Relaxed structures: R-3m Th3N4(0001) on I41/amd LuVO4(110)

7 cells of Th3N4(0001) on 3 of LuVO4(110), with [5-4-10] along [1-10]; the film is strained by +4.7% and −4.1% in the plane and −0.1% along its normal. The learned potential PET-MAD placed the film on the substrate, for up to three pairs of terminations. DFT then relaxed up to 6 Å on each side of the interface, with the rest of the substrate held and the rest of the film rigid, and the same atoms of each slab alone.

The strained slab of R-3m Th3N4(0001) alone (56 N and 42 Th atoms), relaxed in r2SCAN+rVV10:
98
Lattice="-8.3078 5.2397 0 -0.8032 -10.4795 0 0 0 30.24" pbc="T T F"
N -1.143 -9.144 7.023
N -3.402 -6.15 7.024
N -5.661 -3.156 7.023
N -1.871 -2.407 7.023
N -7.919 -0.162 7.024
N -4.13 0.587 7.023
N -6.389 3.581 7.024
Th -3.265 -8.392 7.54
Th -5.523 -5.398 7.54
Th -1.733 -4.65 7.54
Th -7.782 -2.404 7.54
Th -3.992 -1.655 7.539
Th -0.203 -0.907 7.539
Th -6.251 1.339 7.54
N -4.946 -7.644 9.393
N -1.156 -6.895 9.393
N -7.204 -4.649 9.393
N -3.414 -3.901 9.393
N -5.673 -0.907 9.393
N -1.884 -0.159 9.393
N -7.933 2.087 9.393
Th -0.939 -9.157 10.562
Th -3.198 -6.163 10.562
Th -5.457 -3.169 10.562
Th -1.667 -2.421 10.562
Th -7.715 -0.175 10.562
Th -3.925 0.574 10.562
Th -6.184 3.568 10.562
N -2.903 -8.38 11.759
N -5.162 -5.386 11.759
N -1.372 -4.638 11.759
N -7.42 -2.392 11.759
N -3.631 -1.643 11.759
N -5.889 1.351 11.759
N -8.148 4.345 11.759
Th -4.806 -7.632 13.615
Th -1.016 -6.883 13.615
Th -7.065 -4.638 13.615
Th -3.275 -3.889 13.615
Th -5.534 -0.895 13.615
Th -1.744 -0.146 13.615
Th -7.793 2.099 13.615
N -0.881 -9.128 14.174
N -3.14 -6.134 14.174
N -5.398 -3.14 14.174
N -1.608 -2.391 14.174
N -7.657 -0.146 14.174
N -3.867 0.603 14.174
N -6.126 3.597 14.174
N -4.864 -7.634 16.064
N -1.075 -6.886 16.064
N -7.123 -4.64 16.064
N -3.333 -3.892 16.064
N -5.592 -0.897 16.064
N -1.802 -0.149 16.064
N -7.851 2.097 16.064
Th -0.941 -9.134 16.626
Th -3.2 -6.139 16.626
Th -5.459 -3.145 16.626
Th -1.669 -2.397 16.626
Th -7.718 -0.151 16.626
Th -3.928 0.597 16.626
Th -6.186 3.591 16.626
N -2.838 -8.382 18.48
N -5.097 -5.387 18.48
N -1.307 -4.639 18.48
N -7.356 -2.393 18.48
N -3.566 -1.645 18.48
N -5.824 1.349 18.48
N -8.083 4.343 18.48
Th -4.735 -7.561 19.69
Th -0.945 -6.813 19.69
Th -6.994 -4.567 19.69
Th -3.204 -3.819 19.69
Th -5.463 -0.825 19.69
Th -1.673 -0.076 19.69
Th -7.722 2.169 19.69
N -0.786 -9.107 20.857
N -3.045 -6.113 20.857
N -5.304 -3.119 20.857
N -1.514 -2.371 20.857
N -7.563 -0.125 20.857
N -3.773 0.624 20.857
N -6.032 3.618 20.857
Th -2.341 -8.378 22.744
Th -4.599 -5.383 22.744
Th -0.809 -4.635 22.744
Th -6.858 -2.389 22.744
Th -3.068 -1.641 22.744
Th -5.327 1.353 22.744
Th -7.586 4.348 22.744
N -4.472 -7.62 23.284
N -0.682 -6.872 23.284
N -6.731 -4.626 23.284
N -2.941 -3.877 23.284
N -5.2 -0.883 23.284
N -1.41 -0.135 23.284
N -7.459 2.111 23.284
